Relaxed structures: Fm-3m PbS(111) on P-6m2 InSe(0001)

2 cells of PbS(111) on 2 of InSe(0001), with [10-1] along [11-20]; the film is strained by −4.2% and −4.2% in the plane and +5.1% along its normal. The learned potential PET-MAD placed the film on the substrate, for up to three pairs of terminations. DFT then relaxed up to 6 Å on each side of the interface, with the rest of the substrate held and the rest of the film rigid, and the same atoms of each slab alone.

The interface (16 In, 14 Pb, 14 S and 16 Se atoms), relaxed in r2SCAN+rVV10:
60
Lattice="4.026 0 0 0 6.9732 0 0 0 71.68" pbc="T T F"
Se 0.005 0.007 6.875
Se 2.018 3.493 6.875
In 0.005 2.331 8.146
In 2.018 5.817 8.146
In 0 2.324 10.936
In 2.013 5.811 10.936
Se 0 0 12.204
Se 2.013 3.487 12.204
Se 2.013 1.162 15.325
Se 0 4.649 15.325
In 0 0 16.593
In 2.013 3.487 16.593
In 0 0 19.381
In 2.013 3.487 19.381
Se 2.013 1.162 20.649
Se 0 4.649 20.649
Se 0 0 23.771
Se 2.013 3.487 23.771
In 0 2.324 25.039
In 2.013 5.811 25.039
In 0 2.324 27.827
In 2.013 5.811 27.827
Se 0 0 29.094
Se 2.013 3.487 29.094
Se 2.013 1.162 32.216
Se 0 4.649 32.216
In 2.013 3.49 33.489
In 0 6.972 33.47
In 0.001 6.94 36.247
In 2.014 3.497 36.285
Se 2.014 1.136 37.505
Se 0.001 4.648 37.568
Pb 0.003 2.239 40.269
S 2.016 3.552 41.516
S 0.003 0.055 41.782
Pb 2.016 1.198 43.43
Pb 0.003 4.718 43.508
S 2.016 5.859 45.181
S 0.003 2.402 45.358
Pb 0.003 0.071 47.065
Pb 2.016 3.558 47.065
S 2.016 1.233 48.868
S 0.003 4.72 48.868
Pb 0.003 2.395 50.672
Pb 2.016 5.882 50.672
S 0.003 0.071 52.476
S 2.016 3.558 52.476
Pb 2.016 1.233 54.279
Pb 0.003 4.72 54.279
S 0.003 2.395 56.083
S 2.016 5.882 56.083
Pb 0.003 0.071 57.887
Pb 2.016 3.558 57.887
S 0.005 4.684 59.619
S 2.018 1.287 59.792
Pb 0.007 2.405 61.487
Pb 2.02 5.908 61.541
S 0.006 0.032 63.198
S 2.018 3.662 63.504
Pb 0.007 4.924 64.813

The strained slab of Fm-3m PbS(111) alone (14 Pb and 14 S atoms), relaxed in r2SCAN+rVV10:
28
Lattice="4.026 0 0 0 6.9732 0 0 0 38.4" pbc="T T F"
Pb 0.002 2.168 6.942
S 2.015 3.477 8.179
S 0.002 0.047 8.539
Pb 2.015 1.198 10.165
Pb 0.002 4.689 10.216
S 2.015 5.825 11.876
S 0.002 2.379 12.107
Pb 0.002 0.05 13.79
Pb 2.015 3.537 13.79
S 2.015 1.212 15.593
S 0.002 4.699 15.593
Pb 0.002 2.374 17.397
Pb 2.015 5.861 17.397
S 0.002 0.05 19.201
S 2.015 3.537 19.201
Pb 2.015 1.212 21.004
Pb 0.002 4.699 21.004
S 0.002 2.374 22.808
S 2.015 5.861 22.808
Pb 0.002 0.05 24.612
Pb 2.015 3.537 24.612
S 0.004 4.663 26.344
S 2.017 1.266 26.517
Pb 0.006 2.384 28.212
Pb 2.018 5.887 28.266
S 0.005 0.011 29.923
S 2.017 3.641 30.229
Pb 0.006 4.903 31.538
